Relaxed structures: amorphous SiO2/HfO2 with an oxide layer of 50% Nb and 50% Te

Each slab has the added oxide between SiO2 below and HfO2 above. Learned potentials melted, quenched and relaxed it. DFT then relaxed only its middle, for up to 12 steps.

A slab (Hf24Nb4O114Si24Te4), relaxed in r2SCAN:
170
Lattice="10.5 0 0 0 10.5 0 0 0 30" pbc="T T F"
O 9.98 6.447 5.167
O 8.835 9.25 5.188
O 1.002 4.284 5.513
O 8.344 1.584 5.594
Si 9.176 7.733 5.806
O 3.7 4.014 5.931
O 8.813 4.104 5.909
O 4.013 0.08 5.969
O 2.123 1.965 6.034
Si 10.143 5.045 6.008
O 7.734 7.048 5.998
O 5.351 8.254 5.961
Si 8.335 0.041 6.117
O 6.27 3.27 6.179
Si 2.203 3.553 6.339
Si 7.845 2.907 6.43
O 1.362 9.98 6.393
O 5.545 5.747 6.549
O 6.756 10.362 6.456
Si 2.582 0.539 6.621
Si 5.262 9.753 6.585
Si 5.084 4.227 6.747
Si 6.294 7.138 6.679
O 10.095 8.07 7.102
O 9.394 0.018 7.372
Si 0.196 9.522 7.458
O 10.331 5.324 7.61
O 1.98 3.914 7.927
O 7.871 2.614 8.045
O 2.798 0.661 8.22
O 6.611 7.559 8.226
O 4.989 9.603 8.172
O 4.756 4.007 8.316
Si 0.583 4.335 8.656
O 10.26 2.956 8.829
O 0.914 9.46 8.906
Si 5.829 8.621 9.226
Si 8.761 2.747 9.373
Si 2.325 10.068 9.373
O 3.011 8.617 9.698
Si 4.188 4.262 9.787
O 3.457 5.741 9.854
O 3.238 3.002 10.115
O 0.769 5.021 10.09
O 8.736 1.383 10.232
O 8.338 4.076 10.227
O 5.162 7.561 10.274
O 6.413 9.672 10.34
Si 3.589 7.282 10.412
O 2.289 0.493 10.685
O 5.366 4.153 10.914
O 8.63 6.706 11.1
Si 2.52 2.025 11.172
O 9.143 9.378 11.278
O 1.076 2.721 11.421
Si 8.548 5.123 11.463
Si 8.879 0.498 11.569
Si 0.827 4.305 11.554
O 3.009 7.281 11.939
Si 6.326 9.866 11.975
O 7.387 0.578 12.278
O 9.919 4.664 12.256
O 2.157 4.826 12.281
O 10.05 0.994 12.529
O 3.437 1.924 12.495
Si 5.766 4.453 12.451
O 7.293 4.966 12.489
Te 8.848 8.066 12.644
O 4.868 10.206 12.591
O 6.972 8.549 12.743
Si 3.102 5.966 12.878
O 4.677 5.561 12.973
Si 3.793 0.649 13.466
O 5.646 3.238 13.543
O 2.305 10.434 13.664
O 9.786 9.369 13.973
Nb 0.485 0.343 14.117
O 2.589 6.047 14.417
O 4.507 1.107 14.828
O 0.342 2.041 14.795
Te 6.644 2.204 14.835
O 7.821 3.617 15.288
Te 3.852 5.571 15.798
O 4.205 7.386 15.845
O 9.53 6.525 16.244
O 0.735 10.485 16.168
O 5.796 2.718 16.492
O 3.358 9.827 16.547
O 1.515 7.722 16.595
O 6.671 7.744 16.596
O 2.502 2.145 16.748
Hf 0.542 2.157 16.853
O 9.08 1.598 16.951
O 2.474 5.216 16.963
O 5.781 10.376 17.041
Hf 4.264 1.391 17.074
Nb 5.116 8.659 17.065
Hf 0.547 5.968 17.23
Hf 8.242 3.49 17.292
O 10.27 4.006 17.25
Te 1.699 9.351 17.34
Hf 8.36 7.501 17.57
O 9.033 9.325 17.666
O 7.85 5.263 18.257
O 4.467 8.03 18.652
O 3.817 0.46 18.845
O 7.663 2.315 18.808
O 4.263 2.962 18.834
O 10.469 6.905 18.83
Hf 9.048 0.388 18.884
O 0.248 1.712 18.945
O 7.428 7.54 19.366
O 4.027 5.516 19.784
O 7.392 10.496 20.012
O 10.018 9.522 20.145
Hf 7.596 5.519 20.248
Nb 3.969 3.804 20.335
O 2.044 3.721 20.43
O 2.551 9.074 20.391
O 9.094 4.108 20.546
Nb 3.662 0.114 20.619
Hf 0.184 2.884 20.647
O 6.221 4.029 20.575
Hf 3.897 7.442 20.582
Hf 0.297 7.83 20.65
Hf 7.182 2.207 20.686
Hf 7.027 8.729 20.866
O 5.133 9.243 20.934
O 2.274 1.206 21.184
O 5.354 1.438 21.169
O 9.127 1.539 21.164
O 2.039 6.761 21.176
O 5.848 6.773 21.209
O 9.051 6.835 21.22
O 0.343 2.732 22.798
O 3.841 2.731 22.801
O 7.346 2.735 22.803
O 0.347 7.981 22.81
O 3.856 7.985 22.809
O 7.352 7.986 22.813
O 0.348 0.208 22.992
O 3.847 0.209 22.998
O 7.348 0.212 23.005
O 0.347 5.461 22.996
O 3.847 5.461 22.996
O 7.347 5.462 23.003
Hf 2.096 1.326 23.283
Hf 5.596 1.327 23.289
Hf 9.099 1.327 23.286
Hf 2.098 6.577 23.291
Hf 5.599 6.578 23.295
Hf 9.099 6.58 23.296
Hf 0.345 3.99 24.381
Hf 3.844 3.991 24.382
Hf 7.346 3.992 24.387
Hf 0.349 9.245 24.388
Hf 3.849 9.243 24.39
Hf 7.349 9.244 24.394
O 2.094 2.701 24.751
O 5.595 2.701 24.756
O 9.096 2.703 24.755
O 2.096 5.141 24.812
O 5.593 5.141 24.818
O 9.098 5.142 24.816
O 2.101 7.952 24.76
O 5.599 7.954 24.765
O 9.099 7.953 24.768
O 2.096 10.394 24.814
O 5.596 10.394 24.819
O 9.102 10.395 24.816

A slab (Hf24Nb4O114Si24Te4), relaxed in r2SCAN:
170
Lattice="10.5 0 0 0 10.5 0 0 0 30" pbc="T T F"
O 6.786 10.088 5.267
O 1.712 0.873 5.395
O 9.535 0.22 5.472
O 4.285 0.281 5.46
O 4.627 8.132 5.526
O 7.779 2.079 5.826
O 3.583 2.873 5.819
O 4.343 5.45 5.774
O 2.183 6.984 5.841
Si 5.308 9.598 5.877
Si 8.001 0.454 6.005
Si 3.167 1.306 6.027
Si 0.483 0.132 6.207
Si 3.774 6.914 6.238
O 9.868 6.897 6.151
O 8.024 4.979 6.418
O 0.832 9.074 6.48
Si 4.42 4.039 6.601
Si 0.841 7.464 6.629
Si 7.532 3.424 6.75
O 5.934 3.531 6.808
Si 8.569 6.41 7.04
O 7.524 7.674 7.282
O 5.565 9.463 7.474
O 7.997 10.326 7.534
O 3.092 1.121 7.633
O 0.487 0.898 7.653
O 3.866 6.94 7.882
Si 7.041 9.083 8.036
O 8.294 2.97 8.101
O 3.903 4.361 8.116
O 1.005 6.893 8.153
Si 1.804 0.98 8.598
O 9.058 6.115 8.551
Si 3.947 5.738 8.989
O 1.939 10.036 9.301
O 6.987 8.742 9.565
O 2.027 2.149 9.719
Si 8.352 2.71 9.724
Si 1.176 6.62 9.73
O 2.631 5.972 9.888
O 9.781 2.011 10.054
Si 9.022 5.687 10.091
O 5.188 5.788 10.051
O 7.267 1.666 10.431
O 8.301 4.243 10.358
O 0.111 5.566 10.363
O 0.986 7.982 10.59
Si 1.562 9.468 10.756
O 8.432 6.969 10.95
Si 7.377 8.231 11.036
Si 2.405 2.552 11.265
O 5.365 10.451 11.323
O 0.417 10.445 11.369
Si 10.366 1.464 11.47
O 2.956 4.034 11.518
Si 6.859 0.543 11.607
Si 5.335 6.164 11.652
O 2.898 9.446 11.658
O 7.804 9.665 11.707
O 6.096 7.59 11.778
O 3.438 1.514 11.92
O 1 2.448 12.049
Si 3.989 0.022 12.178
O 3.895 6.339 12.339
O 9.204 1.579 12.546
O 6.117 5.011 12.49
Si 2.804 5.189 12.663
O 1.37 5.955 12.685
O 6.75 1.238 13.067
O 8.351 4.29 13.603
O 4.226 10.188 13.751
Nb 8.115 2.367 13.868
Te 0.017 6.578 13.899
Si 6.811 4.798 13.954
O 3.087 4.516 14.09
O 0.945 8.269 14.212
O 6.382 3.369 14.716
O 6.628 6.076 14.888
O 8.974 1.798 15.281
O 0.849 5.718 15.307
Te 3.928 9.99 15.622
O 2.045 10.185 15.678
O 9.579 7.456 15.802
Te 0.318 9.089 15.875
O 4.399 1.193 16.041
O 1.405 3.016 15.979
Nb 2.752 4.713 15.977
O 3.933 6.271 16.24
Hf 5.768 2.683 16.68
O 3.966 3.639 16.7
O 9.495 4.265 16.681
Hf 5.849 6.349 16.728
Te 10.413 2.65 17.005
O 6.982 1.295 17.23
O 6.581 4.565 17.217
Hf 10.226 6.053 17.256
O 1.021 8.079 17.309
O 6.715 8.054 17.318
O 1.614 5.143 17.488
O 8.593 6.075 18.708
O 5.647 2.829 18.837
O 0.313 3.394 18.797
O 3.012 9.607 18.921
O 5.918 6.415 19.004
O 5.716 9.902 18.957
O 2.892 3.2 19.114
O 8.241 9.842 19.075
Hf 6.973 1.143 19.231
O 8.233 2.866 19.162
O 0.526 6.349 19.161
O 3.07 6.331 19.2
Nb 6.811 8.381 19.193
Hf 6.991 4.542 19.282
Hf 1.908 8.053 19.328
Nb 1.81 4.643 19.501
O 0.137 1.079 20.272
O 0.25 8.419 20.431
Hf 4.266 2.79 20.546
Hf 9.533 6.375 20.548
Hf 4.188 9.994 20.512
Hf 9.695 2.814 20.556
Hf 4.493 6.362 20.625
Hf 9.551 10.013 20.623
O 5.503 1.147 20.679
O 5.517 4.562 20.71
O 5.491 8.193 20.673
O 0.372 4.576 20.89
O 8.154 7.971 20.858
O 8.252 4.751 20.984
O 3.046 1.146 21.073
O 8.201 1.146 21.054
O 3.01 4.702 21.099
O 2.983 8.131 21.073
O 4.132 2.898 22.691
O 9.383 2.894 22.688
O 4.132 6.397 22.69
O 9.381 6.393 22.688
O 4.132 9.895 22.69
O 9.381 9.893 22.689
O 1.603 2.894 22.887
O 6.854 2.894 22.885
O 1.604 6.396 22.885
O 6.853 6.394 22.883
O 1.604 9.896 22.886
O 6.853 9.894 22.884
Hf 2.716 1.145 23.174
Hf 7.966 1.144 23.17
Hf 2.717 4.647 23.174
Hf 7.967 4.644 23.17
Hf 2.718 8.146 23.173
Hf 7.966 8.145 23.171
Hf 0.129 2.894 24.274
Hf 5.381 2.894 24.276
Hf 0.129 6.393 24.274
Hf 5.38 6.393 24.274
Hf 0.13 9.893 24.275
Hf 5.38 9.893 24.275
O 4.083 1.147 24.648
O 9.332 1.147 24.646
O 9.332 4.646 24.647
O 4.083 4.651 24.65
O 4.083 8.147 24.649
O 9.332 8.145 24.646
O 1.274 1.143 24.698
O 6.525 1.144 24.697
O 1.273 4.644 24.696
O 6.525 4.643 24.696
O 1.274 8.145 24.698
O 6.526 8.143 24.694

A slab (Hf24Nb4O114Si24Te4), relaxed in r2SCAN:
170
Lattice="10.5 0 0 0 10.5 0 0 0 30" pbc="T T F"
O 9.969 1.146 5.548
O 10.209 9.089 5.46
O 5.078 9.391 5.525
O 7.659 10.104 5.451
O 5.818 1.536 5.565
O 4.571 6.675 5.641
O 2.568 8.235 5.66
O 1.618 2.688 5.811
Si 6.171 0 6.026
O 4.926 4.071 6.012
Si 9.177 10.267 5.981
O 2.42 5.132 6.052
Si 4.148 8.184 6.115
O 7.561 3.459 6.2
Si 1.2 8.951 6.174
O 1.77 10.483 6.186
Si 0.911 1.338 6.317
Si 6.017 2.934 6.404
Si 4.015 5.354 6.429
Si 1.333 4.062 6.645
O 10.188 4.301 6.652
Si 8.727 3.839 7.289
O 0.701 8.116 7.479
O 9.097 10.41 7.621
O 6.209 0.022 7.656
O 4.386 8.223 7.737
O 0.667 1.459 7.916
O 5.759 2.565 7.975
O 4.184 5.686 8.038
O 1.819 3.884 8.167
O 8.077 5.046 8.15
O 8.884 2.545 8.262
Si 9.695 1.157 8.507
Si 5.887 1.155 8.766
Si 4.749 7.035 8.798
O 6.361 6.863 9.008
Si 0.97 7.788 9.013
O 4.597 0.553 9.494
Si 7.184 5.537 9.45
O 1.997 6.69 9.576
O 10.004 7.363 9.574
Si 2.256 3.604 9.675
O 2.518 2.03 9.795
O 1.36 9.237 9.755
O 7.047 1.285 9.883
O 6.267 4.283 10.04
O 9.592 1.04 10.142
O 3.636 4.336 10.122
O 4.304 7.145 10.335
Si 3.683 1.279 10.602
O 1.046 3.966 10.679
O 8.157 5.916 10.67
Te 8.283 2.371 10.78
Si 4.941 3.98 11.042
Si 2.865 6.865 11.001
Si 9.415 6.869 11.005
O 4.665 2.367 11.333
Si 1.777 9.531 11.322
O 2.89 0.205 11.5
O 0 6.023 11.802
O 2.431 8.161 11.828
Si 1.096 4.883 12.039
O 2.541 5.657 12.02
O 9.031 8.103 11.959
O 0.555 9.823 12.326
O 7.469 1.986 12.396
O 5.228 4.758 12.375
Si 9.693 9.178 12.989
O 5.998 10.19 12.983
O 8.709 10.439 13.008
O 4.86 7.367 13.177
Si 7.269 0.582 13.334
O 0.882 3.972 13.309
Te 4.994 5.784 14.183
O 6.857 5.874 14.369
Hf 5.184 8.945 14.422
O 3.417 10.016 14.354
Te 2.415 1.061 14.549
O 9.802 5.537 14.487
O 9.929 8.552 14.455
O 7.184 1.086 14.848
Si 0.518 4.458 14.935
O 7.213 8.631 15.066
O 2.142 5.043 15.208
Hf 8.437 6.738 15.302
O 0.312 2.908 15.494
O 4.661 7.266 15.73
O 1.181 0.341 15.759
O 3.383 1.884 15.921
O 1.568 7.691 16.036
Hf 0.231 9.069 16.402
O 5.298 9.678 16.404
Hf 7.407 10.249 16.353
O 5.128 3.809 16.587
O 0.326 5.099 16.582
O 9.359 0.18 16.675
Te 7.071 3.454 16.706
O 8.123 5.427 16.743
Nb 2.017 6.088 16.828
O 9.165 7.929 17.044
Hf 0.019 1.783 17.159
O 6.754 1.521 17.454
Nb 3.622 3 17.492
O 9.042 3.124 17.624
Nb 4.839 8.165 17.658
O 3.041 4.731 17.966
O 1.702 2.464 18.125
O 3.243 7.221 18.059
O 1.121 9.579 18.21
Hf 9.682 5.142 18.253
O 6.258 7.193 18.259
O 7.2 9.722 18.312
O 6.894 3.885 18.537
O 0.964 6.185 18.59
O 4.428 2.058 18.809
O 4.604 9.49 18.989
Hf 5.841 0.575 19.087
Hf 8.29 8.23 19.111
O 10.004 1.485 19.292
O 8.493 6.269 19.271
Hf 8.256 2.75 19.708
O 9.988 3.94 19.869
O 4.582 5.796 19.942
Hf 2.684 6.027 19.888
Hf 6.496 5.938 20.149
O 9.824 8.98 20.067
Nb 1.093 9.487 20.082
Hf 1.018 2.593 20.159
O 7.203 1.143 20.386
O 1.847 0.715 20.572
O 2.157 4.226 20.587
O 2.116 7.95 20.557
O 7.137 7.821 20.658
O 7.428 4.26 20.755
O 0.768 2.57 22.294
O 6.019 2.572 22.298
O 0.773 6.073 22.297
O 6.022 6.07 22.297
O 0.771 9.574 22.297
O 6.022 9.573 22.298
O 3.297 2.572 22.496
O 8.547 2.571 22.494
O 3.3 6.07 22.495
O 8.55 6.071 22.492
O 3.3 9.572 22.495
O 8.548 9.572 22.501
Hf 2.186 0.82 22.78
Hf 7.436 0.821 22.783
Hf 2.186 4.321 22.781
Hf 7.435 4.321 22.78
Hf 2.188 7.821 22.78
Hf 7.437 7.821 22.782
Hf 4.771 2.571 23.885
Hf 10.023 2.57 23.881
Hf 4.774 6.069 23.884
Hf 10.022 6.07 23.882
Hf 4.773 9.571 23.884
Hf 10.026 9.57 23.885
O 0.821 0.822 24.254
O 3.628 0.821 24.307
O 6.07 0.823 24.256
O 8.88 0.823 24.309
O 0.818 4.321 24.252
O 3.627 4.322 24.309
O 6.069 4.32 24.254
O 8.878 4.321 24.305
O 0.82 7.822 24.253
O 3.63 7.822 24.306
O 6.07 7.819 24.255
O 8.879 7.818 24.308

A slab (Hf24Nb4O114Si24Te4), relaxed in r2SCAN:
170
Lattice="10.5 0 0 0 10.5 0 0 0 31" pbc="T T F"
O 7.376 3.233 5.485
O 6.539 0.26 5.893
Si 7.037 1.801 6.27
O 9.09 5.178 6.385
O 6.461 5.6 6.439
Si 7.638 4.477 6.526
O 8.537 1.467 6.798
O 4.227 7.091 6.899
O 10.352 9.984 6.854
O 5.668 2.308 7.01
O 6.605 8.215 6.957
O 0.634 2.072 7.078
O 10.481 7.232 7.113
Si 6.073 9.755 7.109
O 4.453 9.65 7.246
Si 5.798 6.813 7.268
Si 9.944 0.983 7.384
O 2.06 8.692 7.38
O 3.15 3.108 7.475
O 0.946 4.693 7.487
Si 10.15 5.696 7.51
Si 0.469 8.68 7.63
Si 3.575 8.362 7.716
Si 1.544 3.213 7.816
O 7.687 3.846 8.024
Si 4.573 2.698 8.136
O 6.627 10.364 8.525
O 5.784 6.479 8.875
O 9.738 0.863 8.985
O 9.519 5.755 9.003
O 4.537 1.378 9.092
O 5.279 3.87 9.05
O 0.088 8.867 9.212
O 3.736 7.984 9.305
O 1.504 2.949 9.403
Si 6.876 3.673 9.408
Si 5.978 0.838 9.657
O 7.025 2.091 9.769
Si 10.363 10.253 10.023
Si 4.898 7.1 10.08
Si 8.866 5.596 10.448
O 1.224 0.472 10.45
O 7.575 4.607 10.498
Si 1.575 2.015 10.744
O 4.351 5.855 10.902
O 8.308 6.998 11.014
O 5.858 7.968 11.103
O 5.528 0.695 11.246
O 3.038 1.79 11.302
O 10.092 5.035 11.286
O 9.638 9.854 11.401
O 2.297 4.561 11.639
O 0.616 2.718 11.878
Si 4.468 1.764 11.975
O 4.786 3.388 11.977
Si 3.875 4.784 12.005
Si 7.165 7.575 12.007
Si 0.763 4.33 12.109
O 7.876 8.798 12.832
Si 9.492 9.118 12.839
O 10.356 7.718 13.019
O 6.776 6.527 13.185
O 3.927 5.495 13.442
O 4.244 1.099 13.455
O 0.565 5.061 13.55
O 7.733 3.474 13.934
Si 10.466 6.479 14.1
O 9.938 10.066 14.078
Te 5.293 10.399 14.517
O 8.969 6.272 14.67
Si 7.376 6.46 14.698
O 6.529 1.238 14.854
O 1.456 1.441 14.924
O 4.779 3.504 14.864
Te 3.294 4.624 15.135
Nb 6.673 3.216 15.247
O 0.937 6.825 15.344
Nb 0.461 0.234 15.603
O 6.685 5.284 15.595
O 6.893 7.73 15.631
O 4.051 6.143 15.981
O 4.242 10.339 16.024
O 1.682 9.514 16.466
O 9.658 9.013 16.713
O 7.789 2.79 16.9
Nb 5.633 6.728 16.919
O 3.1 3.84 17.041
O 10.222 1.174 17.145
O 5.335 2.366 17.145
Hf 0.735 7.689 17.093
O 7.065 0.104 17.313
O 4.772 8.222 17.614
Si 3.851 2.647 17.784
Nb 8.095 9.043 17.757
Hf 3.315 9.605 17.826
O 2.962 1.269 17.865
Te 10.213 2.737 18.203
O 5.882 5.455 18.174
O 9.918 6.765 18.152
Te 6.879 1.795 18.258
O 7.21 7.508 18.27
O 2.327 7.654 18.332
O 8.746 2.136 19.215
O 4.066 2.883 19.395
O 8.508 9.675 19.391
O 1.638 10.094 19.506
O 0.982 2.338 19.554
O 4.286 10.341 19.563
O 8.124 4.9 19.818
O 1.026 5.023 19.812
Hf 2.746 1.274 20.028
Hf 6.497 6.281 20.038
O 4.446 5.643 20.148
Hf 9.763 6.186 20.062
Hf 2.561 6.454 20.194
O 0.685 7.488 20.688
O 5.978 8.116 20.712
O 8.311 7.333 20.866
O 6.243 2.831 21.153
O 3.069 8.083 21.223
Hf 4.543 3.916 21.299
Hf 1.179 9.28 21.291
Hf 4.637 9.389 21.335
Hf 8.063 3.64 21.437
Hf 0.951 3.717 21.441
Hf 7.986 9.228 21.356
O 2.777 2.704 21.516
O 9.775 2.656 21.623
O 2.812 0.086 21.813
O 6.357 5.264 21.831
O 9.82 10.028 21.776
O 2.654 5.238 21.867
O 9.847 5.169 21.875
O 6.38 10.405 21.85
O 1.068 4.021 23.493
O 4.562 4.021 23.491
O 8.065 4.026 23.487
O 1.062 9.272 23.489
O 4.571 9.273 23.488
O 8.061 9.274 23.49
O 1.064 1.297 23.689
O 4.567 1.297 23.683
O 8.065 1.302 23.674
O 1.067 6.546 23.685
O 4.565 6.549 23.681
O 8.064 6.549 23.682
Hf 2.814 0.184 23.973
Hf 6.317 0.181 23.972
Hf 9.812 0.184 23.973
Hf 2.815 5.432 23.977
Hf 6.314 5.433 23.972
Hf 9.814 5.435 23.973
Hf 1.065 2.77 25.077
Hf 4.567 2.766 25.074
Hf 8.065 2.768 25.069
Hf 1.065 8.018 25.073
Hf 4.566 8.018 25.072
Hf 8.064 8.018 25.074
O 6.313 4.059 25.443
O 9.813 4.062 25.444
O 2.815 9.311 25.441
O 6.314 9.31 25.448
O 9.81 9.311 25.445
O 2.816 1.619 25.5
O 6.319 1.617 25.497
O 9.81 1.62 25.5
O 2.814 4.06 25.451
O 2.817 6.87 25.5
O 6.313 6.868 25.499
O 9.815 6.87 25.498

A slab (Hf24Nb4O114Si24Te4), relaxed in r2SCAN:
170
Lattice="10.5 0 0 0 10.5 0 0 0 30" pbc="T T F"
O 6.931 1.698 5.193
O 6.355 4.455 5.423
O 7.755 9.486 5.417
O 8.863 3.273 5.542
O 6.727 7.056 5.692
Si 7.271 3.165 5.837
O 9.401 7.14 5.78
Si 6.895 0.259 5.995
O 0.881 2.665 6.03
O 5.298 10.439 5.997
O 4.234 6.1 6.107
Si 8.002 7.991 6.079
Si 5.842 5.8 6.238
O 1.516 6.285 6.246
O 3.029 1.208 6.615
O 3.01 3.944 6.637
Si 10.006 3.238 6.679
Si 2.876 5.554 6.831
Si 10.464 6.344 6.786
Si 2.219 2.569 6.949
O 10.113 4.796 7.125
Si 4.367 0.51 7.2
O 7.133 3.147 7.45
O 7.339 0.576 7.553
O 8.03 8.326 7.664
O 6.109 5.636 7.825
O 9.803 2.257 7.998
O 5.075 1.674 8.103
O 10.271 7.116 8.21
O 4.183 9.731 8.163
Si 6.678 1.872 8.32
O 2.779 5.827 8.431
O 1.797 2.549 8.529
Si 8.895 7.682 8.868
Si 0.435 1.993 9.209
Si 6.442 6.334 9.223
O 5.802 7.821 9.177
O 0.27 0.398 9.492
O 8.035 6.469 9.5
Si 4.619 8.875 9.476
O 7.002 1.985 9.849
O 3.296 8.021 9.782
Si 2.596 6.58 9.887
O 9.025 8.888 9.871
O 5.833 5.361 10.354
Si 9.819 10.095 10.536
O 0.536 2.659 10.718
O 1.223 7.031 10.676
O 5.09 9.825 10.707
O 3.297 5.554 10.952
O 8.775 0.605 11.207
Si 7.532 1.618 11.306
Si 4.789 5.771 11.517
O 0.139 9.351 11.675
O 8.042 3.029 11.877
O 5.004 7.353 11.858
Si 0.962 8 11.975
O 6.391 0.966 12.229
O 1.77 0.911 12.349
Si 1.068 2.361 12.251
Si 5.426 10.163 12.269
O 2.278 8.69 12.659
O 2.08 3.548 12.822
O 7.878 6.823 12.878
O 4.076 0.084 13.034
O 5.247 5.263 12.984
O 0.088 7.142 13.012
O 10.254 2.345 13.198
Si 8.95 3.299 13.169
O 9.47 4.8 13.204
O 6.153 9.038 13.221
Si 2.515 10.223 13.195
Nb 6.124 7.134 13.441
Si 9.305 6.356 13.579
O 7.993 2.876 14.415
Te 3.172 3.78 14.412
O 2.08 10.263 14.762
O 9.097 6.605 15.131
O 5.748 6.718 15.228
O 2.172 2.372 15.268
O 2.405 5.18 15.293
O 4.392 0.229 16.06
O 7.067 0.745 16.138
Nb 8.353 2.478 16.202
Te 2.589 0.81 16.34
O 9.697 1.12 16.346
O 9.33 4.057 16.477
Te 9.037 9.8 16.609
O 0.511 6.256 17.01
Te 9.188 5.953 17.077
Nb 5.679 6.692 17.208
O 3.948 2.212 17.302
O 6.885 2.874 17.281
O 3.922 7.642 17.331
O 6.991 8.075 17.261
O 0.128 9.191 17.347
Nb 5.654 1.042 17.355
Hf 2.463 6.116 17.424
O 4.21 5.08 17.566
O 6.774 5.362 17.951
O 8.348 10.258 18.309
O 5.456 10.123 18.627
O 1.996 4.633 18.754
O 9.359 5.015 18.889
Hf 3.68 3.452 18.968
O 2.06 7.401 19.017
O 5.62 2.135 19.105
O 9.063 7.709 19.131
O 1.921 2.223 19.173
O 8.973 2.524 19.223
O 5.585 7.465 19.184
O 2.166 9.912 19.173
Hf 7.292 8.715 19.288
Hf 7.15 3.708 19.379
Hf 3.714 8.566 19.43
Hf 0.474 8.668 19.364
Hf 0.323 3.662 19.618
O 5.115 4.49 20.001
O 0.041 10.364 20.41
Hf 2.045 0.884 20.642
O 7.279 10.33 20.616
Hf 8.96 1.098 20.683
O 7.465 5.126 20.743
Hf 9.244 6.257 20.723
Hf 5.488 0.922 20.755
Hf 5.664 6.23 20.814
O 3.917 10.194 20.824
O 3.752 2.281 20.99
O 0.145 4.897 21.05
O 7.204 2.382 21.127
O 3.987 7.49 21.091
O 7.28 7.625 21.104
O 0.138 7.72 21.131
O 0.27 2.242 21.154
O 2.026 1.18 22.805
O 5.529 1.181 22.805
O 9.024 1.174 22.802
O 2.021 6.429 22.803
O 5.527 6.431 22.8
O 9.03 6.424 22.801
O 2.027 3.705 22.994
O 5.526 3.706 22.991
O 9.026 3.7 22.997
O 2.026 8.955 22.994
O 5.526 8.957 22.992
O 9.028 8.951 22.994
Hf 0.277 2.586 23.286
Hf 3.776 2.59 23.286
Hf 7.275 2.587 23.287
Hf 0.276 7.835 23.287
Hf 3.775 7.841 23.284
Hf 7.275 7.838 23.282
Hf 2.026 5.173 24.385
Hf 5.526 5.174 24.382
Hf 9.026 5.172 24.385
Hf 2.027 10.422 24.387
Hf 5.527 10.423 24.385
Hf 9.026 10.42 24.385
O 0.274 1.212 24.757
O 3.776 1.214 24.757
O 7.277 1.214 24.761
O 0.278 4.021 24.812
O 3.777 4.024 24.811
O 7.273 4.024 24.812
O 0.274 6.462 24.762
O 3.774 6.465 24.753
O 7.276 6.465 24.753
O 0.277 9.271 24.813
O 3.777 9.273 24.813
O 7.275 9.272 24.808
